Relaxed structures from a DFT study of Ir(EtCp)(chd) adsorbed on Ir(211) precovered with 1.6 (EtCp) per nm²

They can include metastable forms and reference structures, such as a clean host or a free molecule. Learned potentials proposed many of the starting structures, and made any amorphous part.

A slab (C34H44Ir121), relaxed in rev-vdW-DF2 with the first 60 atoms held:
199
Lattice="13.643 0 0 -2.7286 13.3674 0 0 0 27.5" pbc="T T F"
Ir 6.822 0 6
Ir -0.273 1.337 6
Ir 6.276 2.674 6
Ir -0.819 4.01 6
Ir 5.73 5.347 6
Ir -1.364 6.684 6
Ir 5.184 8.02 6
Ir -1.91 9.357 6
Ir 4.639 10.694 6
Ir -2.456 12.031 6
Ir 2.183 0.446 6.788
Ir 8.732 1.782 6.788
Ir 1.637 3.119 6.788
Ir 8.186 4.456 6.788
Ir 1.091 5.792 6.788
Ir 7.64 7.129 6.788
Ir 0.546 8.466 6.788
Ir 7.094 9.803 6.788
Ir 0 11.139 6.788
Ir 6.549 12.476 6.788
Ir 11.187 0.891 7.575
Ir 4.093 2.228 7.575
Ir 10.642 3.565 7.575
Ir 3.547 4.901 7.575
Ir 10.096 6.238 7.575
Ir 3.002 7.575 7.575
Ir 9.55 8.912 7.575
Ir 2.456 10.248 7.575
Ir 9.004 11.585 7.575
Ir 1.91 12.922 7.575
Ir 0 0 8.363
Ir 6.549 1.337 8.363
Ir -0.546 2.674 8.363
Ir 6.003 4.01 8.363
Ir -1.091 5.347 8.363
Ir 5.457 6.684 8.363
Ir -1.637 8.02 8.363
Ir 4.912 9.357 8.363
Ir -2.183 10.694 8.363
Ir 4.366 12.031 8.363
Ir 9.004 0.446 9.151
Ir 1.91 1.782 9.151
Ir 8.459 3.119 9.151
Ir 1.364 4.456 9.151
Ir 7.913 5.792 9.151
Ir 0.819 7.129 9.151
Ir 7.367 8.466 9.151
Ir 0.273 9.803 9.151
Ir 6.822 11.139 9.151
Ir -0.273 12.476 9.151
Ir 4.366 0.891 9.938
Ir 10.914 2.228 9.938
Ir 3.82 3.565 9.938
Ir 10.369 4.901 9.938
Ir 3.274 6.238 9.938
Ir 9.823 7.575 9.938
Ir 2.729 8.912 9.938
Ir 9.277 10.248 9.938
Ir 2.183 11.585 9.938
Ir 8.732 12.922 9.938
Ir 13.347 1.336 10.734
Ir 6.252 2.662 10.71
Ir 12.809 3.988 10.692
Ir 5.713 5.348 10.705
Ir 12.256 6.674 10.715
Ir 5.164 8.028 10.708
Ir 11.71 9.362 10.709
Ir 4.618 10.692 10.719
Ir 11.17 12.026 10.71
Ir 4.073 13.362 10.716
Ir 8.158 4.453 11.442
Ir 2.158 0.44 11.481
Ir 8.716 1.755 11.488
Ir 1.598 3.11 11.487
Ir 1.058 5.779 11.487
Ir 7.611 7.137 11.454
Ir 0.506 8.448 11.486
Ir 7.067 9.812 11.472
Ir -0.031 11.142 11.479
Ir 6.533 12.48 11.497
Ir 10.656 3.565 12.244
Ir 10.088 6.252 12.236
Ir 11.201 0.889 12.295
Ir 4.104 2.236 12.317
Ir 3.531 4.905 12.29
Ir 2.985 7.55 12.284
Ir 9.559 8.921 12.288
Ir 2.456 10.256 12.278
Ir 9.011 11.601 12.307
Ir 1.909 12.923 12.277
Ir 6.541 1.339 13.095
Ir 6.011 4.027 13.065
Ir 12.551 5.337 13.093
Ir 5.461 6.699 13.079
Ir 4.894 9.363 13.136
Ir -2.184 10.701 13.097
Ir 4.337 12.021 13.062
Ir -2.727 13.355 13.101
Ir 12.005 8.014 13.171
Ir -0.526 2.653 13.362
Ir 8.399 3.146 13.747
Ir 1.951 1.786 13.772
Ir 7.892 5.798 13.757
Ir 7.315 8.475 13.761
Ir 0.25 9.778 13.77
Ir 6.806 11.121 13.841
Ir 1.346 4.462 13.859
Ir 0.784 7.118 13.887
Ir -0.306 12.486 13.903
Ir 8.909 0.495 13.957
Ir 10.782 2.319 14.523
Ir 10.243 4.896 14.479
Ir 2.639 8.895 14.499
Ir 4.359 0.886 14.56
Ir 3.86 3.596 14.596
Ir 3.278 6.283 14.624
Ir 9.701 7.566 14.559
Ir 9.242 10.193 14.572
Ir 2.107 11.51 14.574
Ir 8.662 12.926 14.64
Ir 12.129 6.512 15.416
C -0.377 2.855 15.582
H -1.561 9.775 15.676
H 1.167 1.383 15.821
C 0.517 4.069 15.762
H 4.434 12.791 15.794
C 5.521 12.826 15.774
C 6.349 11.591 15.873
H 13.198 0.724 15.998
H 6.509 5.737 16.049
C 11.892 3.226 16.075
C -0.104 12.617 16.077
C 8.999 0.617 16.179
C 5.47 5.458 16.24
C 0.171 1.607 16.263
H 1.405 3.814 16.343
H 5.394 8.286 16.291
H 5.893 10.705 16.333
C 3.38 0.508 16.402
H 7.403 2.006 16.409
C 5.003 4.11 16.388
C 0.883 11.533 16.355
C 7.663 12.072 16.403
C 10.376 0.134 16.517
C -0.289 5.108 16.479
C 4.416 6.398 16.5
C 10.075 9.645 16.492
H -1.12 12.52 16.475
H 5.669 3.278 16.616
C 11.99 4.639 16.597
C 9.632 8.23 16.588
C 4.756 0.183 16.663
C 3.58 4.169 16.67
C 3.201 5.617 16.695
C 11.576 9.875 16.654
H 0.571 10.537 16.665
C 2.173 12.076 16.705
H 2.895 1.385 16.826
H 8.974 2.683 16.823
C 8.358 1.773 16.91
H 11.511 2.589 16.894
H 8.603 8.086 16.942
C 10.563 7.192 17.009
C 4.696 7.793 16.993
H 3.758 8.375 16.953
H -1.912 10.911 16.981
H 8.286 11.445 17.034
H 11.008 0.671 17.227
H 5.45 0.847 17.183
H 2.34 5.993 17.249
H 9.511 10.275 17.2
H 3.077 3.429 17.297
H 0.205 5.646 17.294
H 10.086 6.265 17.334
C 11.916 7.469 17.38
H 3.097 10.299 17.431
H 11.381 4.854 17.48
C -1.377 8.914 17.627
H -0.283 9.05 17.583
H 4.125 11.725 17.579
C 3.087 11.373 17.677
C 0.312 1.721 17.785
H 0.926 2.585 18.085
H -1.292 6.781 18.116
H 0.784 0.813 18.193
H 12.976 1.833 18.279
C 8.13 1.435 18.391
C 5.272 7.81 18.415
H 7.506 0.535 18.506
H 6.235 7.277 18.456
H -1.675 9.15 18.671
H 5.443 8.845 18.751
H 9.082 1.246 18.91
H 7.627 2.269 18.905
H 4.588 7.327 19.129
C 2.614 11.573 19.125
H 1.592 11.187 19.26
H 2.608 12.638 19.401
H 3.275 11.044 19.828

A slab (C34H44Ir121), relaxed in rev-vdW-DF2 with the first 60 atoms held:
199
Lattice="13.643 0 0 -2.7286 13.3674 0 0 0 32.5" pbc="T T F"
Ir 6.822 0 6
Ir -0.273 1.337 6
Ir 6.276 2.674 6
Ir -0.819 4.01 6
Ir 5.73 5.347 6
Ir -1.364 6.684 6
Ir 5.184 8.02 6
Ir -1.91 9.357 6
Ir 4.639 10.694 6
Ir -2.456 12.031 6
Ir 2.183 0.446 6.788
Ir 8.732 1.782 6.788
Ir 1.637 3.119 6.788
Ir 8.186 4.456 6.788
Ir 1.091 5.792 6.788
Ir 7.64 7.129 6.788
Ir 0.546 8.466 6.788
Ir 7.094 9.803 6.788
Ir 0 11.139 6.788
Ir 6.549 12.476 6.788
Ir 11.187 0.891 7.575
Ir 4.093 2.228 7.575
Ir 10.642 3.565 7.575
Ir 3.547 4.901 7.575
Ir 10.096 6.238 7.575
Ir 3.002 7.575 7.575
Ir 9.55 8.912 7.575
Ir 2.456 10.248 7.575
Ir 9.004 11.585 7.575
Ir 1.91 12.922 7.575
Ir 0 0 8.363
Ir 6.549 1.337 8.363
Ir -0.546 2.674 8.363
Ir 6.003 4.01 8.363
Ir -1.091 5.347 8.363
Ir 5.457 6.684 8.363
Ir -1.637 8.02 8.363
Ir 4.912 9.357 8.363
Ir -2.183 10.694 8.363
Ir 4.366 12.031 8.363
Ir 9.004 0.446 9.151
Ir 1.91 1.782 9.151
Ir 8.459 3.119 9.151
Ir 1.364 4.456 9.151
Ir 7.913 5.792 9.151
Ir 0.819 7.129 9.151
Ir 7.367 8.466 9.151
Ir 0.273 9.803 9.151
Ir 6.822 11.139 9.151
Ir -0.273 12.476 9.151
Ir 4.366 0.891 9.938
Ir 10.914 2.228 9.938
Ir 3.82 3.565 9.938
Ir 10.369 4.901 9.938
Ir 3.274 6.238 9.938
Ir 9.823 7.575 9.938
Ir 2.729 8.912 9.938
Ir 9.277 10.248 9.938
Ir 2.183 11.585 9.938
Ir 8.732 12.922 9.938
Ir 6.791 0.002 10.711
Ir 13.344 1.337 10.721
Ir 6.249 2.669 10.718
Ir 12.806 4.007 10.719
Ir 5.703 5.349 10.731
Ir 12.259 6.675 10.723
Ir 5.163 8.011 10.724
Ir 11.707 9.353 10.724
Ir 4.612 10.681 10.727
Ir 11.161 12.024 10.72
Ir 8.696 1.776 11.448
Ir -0.02 11.13 11.446
Ir 2.149 0.444 11.453
Ir 1.608 3.126 11.477
Ir 8.155 4.458 11.451
Ir 1.072 5.781 11.479
Ir 7.617 7.137 11.479
Ir 0.532 8.454 11.453
Ir 7.069 9.785 11.485
Ir 6.514 12.459 11.461
Ir 11.192 0.879 12.251
Ir 4.097 2.244 12.276
Ir 10.645 3.575 12.253
Ir 3.547 4.909 12.288
Ir 10.102 6.258 12.28
Ir 3.012 7.576 12.332
Ir 9.549 8.909 12.285
Ir 2.462 10.245 12.3
Ir 9.015 11.559 12.285
Ir 1.912 12.903 12.279
Ir 6.541 1.338 13.146
Ir 13.083 2.672 13.138
Ir 6.001 4.008 13.126
Ir 12.546 5.353 13.142
Ir 5.466 6.683 13.141
Ir -1.638 8.025 13.131
Ir 4.914 9.349 13.109
Ir -2.181 10.693 13.134
Ir 4.355 12.044 13.094
Ir 10.902 13.354 13.137
Ir 0.215 9.8 13.749
Ir 8.977 0.453 13.775
Ir 1.871 1.741 13.755
Ir 8.434 3.101 13.777
Ir 7.897 5.747 13.76
Ir 0.781 7.149 13.763
Ir 6.786 11.168 13.78
Ir -0.306 12.472 13.768
Ir 1.303 4.434 13.893
Ir 7.318 8.467 13.922
Ir 4.257 0.866 14.488
Ir 10.815 2.206 14.495
Ir 10.283 4.83 14.498
Ir 8.628 12.95 14.498
Ir 3.732 3.499 14.556
Ir 3.182 6.223 14.569
Ir 9.749 7.508 14.555
Ir 2.662 8.93 14.593
Ir 9.21 10.272 14.565
Ir 2.085 11.613 14.605
H 5.675 11.052 15.815
C 1.474 4.44 16.072
C 7.544 8.519 16.104
H 6.606 3.975 16.206
H -0.98 7.729 16.24
C 2.564 3.453 16.367
C 2.102 5.766 16.375
C 8.586 7.477 16.372
C 8.249 9.813 16.413
H 0.468 4.236 16.461
H 6.538 8.358 16.515
H 4.936 13.365 16.468
C 1.885 9.403 16.553
C 3.333 9.415 16.619
C 9.644 9.551 16.648
C 1.442 10.827 16.551
H 2.338 2.44 16.708
C 3.798 4.134 16.682
C 3.503 5.586 16.659
H 8.318 6.47 16.699
H 1.504 6.602 16.736
C 9.861 8.087 16.672
C 3.768 10.799 16.684
C 2.616 11.652 16.722
H 7.732 10.677 16.826
H 0.435 11.129 16.838
C 5.171 11.231 16.816
H 1.252 8.619 16.965
H 3.959 8.601 16.988
H 10.327 10.249 17.137
H 2.631 12.676 17.09
C 6.291 4.168 17.243
H 4.125 6.301 17.202
C 5.385 12.686 17.212
H 10.888 6.342 17.339
C -1.301 7.946 17.272
H 6.459 12.921 17.252
H 4.95 2.467 17.352
H 6.28 5.261 17.389
H -1.237 9.036 17.423
C 4.916 3.558 17.513
C 10.926 7.431 17.512
H 5.688 10.536 17.503
H 7.048 3.744 17.919
H -0.599 7.469 17.975
H 4.947 12.905 18.198
H 4.648 3.713 18.579
H 10.657 7.592 18.576
H 0.44 9.728 19.337
H 0.323 12.036 19.659
H 10.441 9.4 20.176
C 0.255 9.973 20.4
C 11.328 9.955 20.494
C 0.208 11.495 20.618
H 10.382 11.96 20.602
C 11.293 11.371 20.73
H -1.048 8.253 20.9
C -1.052 9.349 20.859
H 1.083 9.522 20.971
H 1.039 11.823 21.262
C -1.11 11.883 21.268
H -1.149 12.908 21.652
H 10.061 7.47 21.956
Ir -1.914 10.357 22.543
H 8.742 6.532 22.706
C 9.627 7.149 22.915
H 8.457 8.937 23.273
H 10.364 6.509 23.421
C 9.256 8.361 23.769
H -1.447 7.93 24.123
C 10.4 9.287 24.063
C 11.785 8.931 24.221
H 9.39 11.286 24.22
C 10.304 10.699 24.285
C -1.104 10.107 24.564
C -2.033 11.209 24.573
H 8.829 8.011 24.728
H -0.046 10.148 24.807
H -1.789 12.246 24.793

A slab (C34H44Ir121), relaxed in rev-vdW-DF2 with the first 60 atoms held:
199
Lattice="13.643 0 0 -2.7286 13.3674 0 0 0 32.5" pbc="T T F"
Ir 6.822 0 6
Ir -0.273 1.337 6
Ir 6.276 2.674 6
Ir -0.819 4.01 6
Ir 5.73 5.347 6
Ir -1.364 6.684 6
Ir 5.184 8.02 6
Ir -1.91 9.357 6
Ir 4.639 10.694 6
Ir -2.456 12.031 6
Ir 2.183 0.446 6.788
Ir 8.732 1.782 6.788
Ir 1.637 3.119 6.788
Ir 8.186 4.456 6.788
Ir 1.091 5.792 6.788
Ir 7.64 7.129 6.788
Ir 0.546 8.466 6.788
Ir 7.094 9.803 6.788
Ir 0 11.139 6.788
Ir 6.549 12.476 6.788
Ir 11.187 0.891 7.575
Ir 4.093 2.228 7.575
Ir 10.642 3.565 7.575
Ir 3.547 4.901 7.575
Ir 10.096 6.238 7.575
Ir 3.002 7.575 7.575
Ir 9.55 8.912 7.575
Ir 2.456 10.248 7.575
Ir 9.004 11.585 7.575
Ir 1.91 12.922 7.575
Ir 0 0 8.363
Ir 6.549 1.337 8.363
Ir -0.546 2.674 8.363
Ir 6.003 4.01 8.363
Ir -1.091 5.347 8.363
Ir 5.457 6.684 8.363
Ir -1.637 8.02 8.363
Ir 4.912 9.357 8.363
Ir -2.183 10.694 8.363
Ir 4.366 12.031 8.363
Ir 9.004 0.446 9.151
Ir 1.91 1.782 9.151
Ir 8.459 3.119 9.151
Ir 1.364 4.456 9.151
Ir 7.913 5.792 9.151
Ir 0.819 7.129 9.151
Ir 7.367 8.466 9.151
Ir 0.273 9.803 9.151
Ir 6.822 11.139 9.151
Ir -0.273 12.476 9.151
Ir 4.366 0.891 9.938
Ir 10.914 2.228 9.938
Ir 3.82 3.565 9.938
Ir 10.369 4.901 9.938
Ir 3.274 6.238 9.938
Ir 9.823 7.575 9.938
Ir 2.729 8.912 9.938
Ir 9.277 10.248 9.938
Ir 2.183 11.585 9.938
Ir 8.732 12.922 9.938
Ir 6.791 0.002 10.711
Ir 13.344 1.337 10.721
Ir 6.249 2.668 10.718
Ir 12.806 4.007 10.72
Ir 5.703 5.349 10.731
Ir 12.259 6.675 10.723
Ir 5.163 8.011 10.724
Ir 11.707 9.353 10.724
Ir 4.612 10.681 10.727
Ir 11.161 12.024 10.72
Ir 8.696 1.776 11.448
Ir -0.02 11.13 11.446
Ir 2.149 0.444 11.453
Ir 1.608 3.126 11.477
Ir 8.155 4.458 11.451
Ir 1.072 5.781 11.479
Ir 7.617 7.137 11.479
Ir 0.532 8.454 11.452
Ir 7.069 9.785 11.485
Ir 6.514 12.459 11.461
Ir 11.192 0.879 12.251
Ir 4.097 2.245 12.276
Ir 10.645 3.576 12.253
Ir 3.547 4.909 12.288
Ir 10.102 6.257 12.281
Ir 3.012 7.577 12.332
Ir 9.549 8.908 12.285
Ir 2.462 10.245 12.299
Ir 9.015 11.559 12.284
Ir 1.912 12.903 12.279
Ir 6.54 1.338 13.146
Ir 13.083 2.672 13.138
Ir 6.001 4.008 13.125
Ir 12.546 5.352 13.142
Ir 5.466 6.683 13.14
Ir -1.638 8.024 13.13
Ir 4.914 9.349 13.108
Ir -2.181 10.693 13.134
Ir 4.355 12.044 13.093
Ir 10.902 13.354 13.136
Ir 0.216 9.8 13.748
Ir 8.977 0.453 13.776
Ir 1.871 1.741 13.755
Ir 8.434 3.101 13.777
Ir 7.897 5.747 13.76
Ir 0.781 7.15 13.763
Ir 6.786 11.169 13.781
Ir -0.306 12.473 13.768
Ir 1.303 4.434 13.894
Ir 7.318 8.467 13.922
Ir 4.258 0.867 14.488
Ir 10.814 2.207 14.495
Ir 10.283 4.831 14.498
Ir 8.628 12.95 14.497
Ir 3.732 3.5 14.556
Ir 3.182 6.223 14.569
Ir 9.749 7.507 14.557
Ir 2.663 8.931 14.592
Ir 9.21 10.272 14.564
Ir 2.085 11.612 14.602
H 5.684 11.059 15.819
C 1.473 4.441 16.072
C 7.543 8.522 16.102
H 6.603 4.001 16.211
H -0.993 7.644 16.23
C 2.564 3.455 16.368
C 2.1 5.768 16.374
C 8.583 7.478 16.372
C 8.25 9.815 16.41
H 0.467 4.237 16.461
H 6.537 8.363 16.514
C 1.449 10.829 16.548
H 4.946 13.364 16.484
C 1.89 9.403 16.552
C 3.338 9.414 16.618
C 9.645 9.55 16.645
H 2.339 2.442 16.708
C 3.797 4.137 16.684
C 3.501 5.589 16.66
H 8.313 6.473 16.701
H 1.502 6.604 16.734
C 9.858 8.086 16.675
C 3.776 10.797 16.682
C 2.625 11.652 16.715
H 7.737 10.679 16.826
H 0.444 11.133 16.838
C 5.177 11.229 16.82
H 1.256 8.621 16.967
H 3.963 8.599 16.987
H 10.329 10.247 17.133
H 2.644 12.678 17.079
C 6.288 4.181 17.25
H 4.122 6.304 17.203
C 5.388 12.681 17.228
H 4.956 2.473 17.347
C -1.301 7.906 17.256
H 6.462 12.917 17.278
H 6.273 5.271 17.411
H 10.851 6.341 17.391
H -1.212 9 17.36
C 4.915 3.563 17.514
C 10.916 7.435 17.527
H 5.693 10.531 17.504
H 7.047 3.751 17.921
H -0.604 7.44 17.97
H 4.941 12.895 18.211
H 4.645 3.711 18.58
H 10.661 7.636 18.587
H 12.463 5.509 20
H 0.101 7.773 20.738
C 12.24 6.106 20.88
C -0.722 7.308 21.276
H 10.553 4.988 21.849
H 2.208 5.421 21.925
C 11.235 5.833 21.855
H 0.683 9.795 22.005
H 0.872 3.324 22.446
C -1.308 7.804 22.491
H -1.694 9.874 22.807
C 1.704 5.366 22.897
Ir -0.388 5.843 22.901
C 11.299 6.858 22.854
C 0.915 4.177 23.125
C 0.433 9.572 23.053
C -1.012 9.095 23.195
H 1.128 8.798 23.409
H 0.601 10.489 23.635
H 10.651 6.945 23.724
H 2.823 6.998 23.731
C 2.464 6.006 24.047
C 0.056 4.284 24.27
H 3.366 5.409 24.278
H -1.262 8.975 24.261
H -0.674 3.513 24.525
C 0.171 5.561 24.943
C 1.545 6.122 25.274
H 1.437 7.174 25.583
H -0.602 5.775 25.689
H 1.97 5.587 26.143
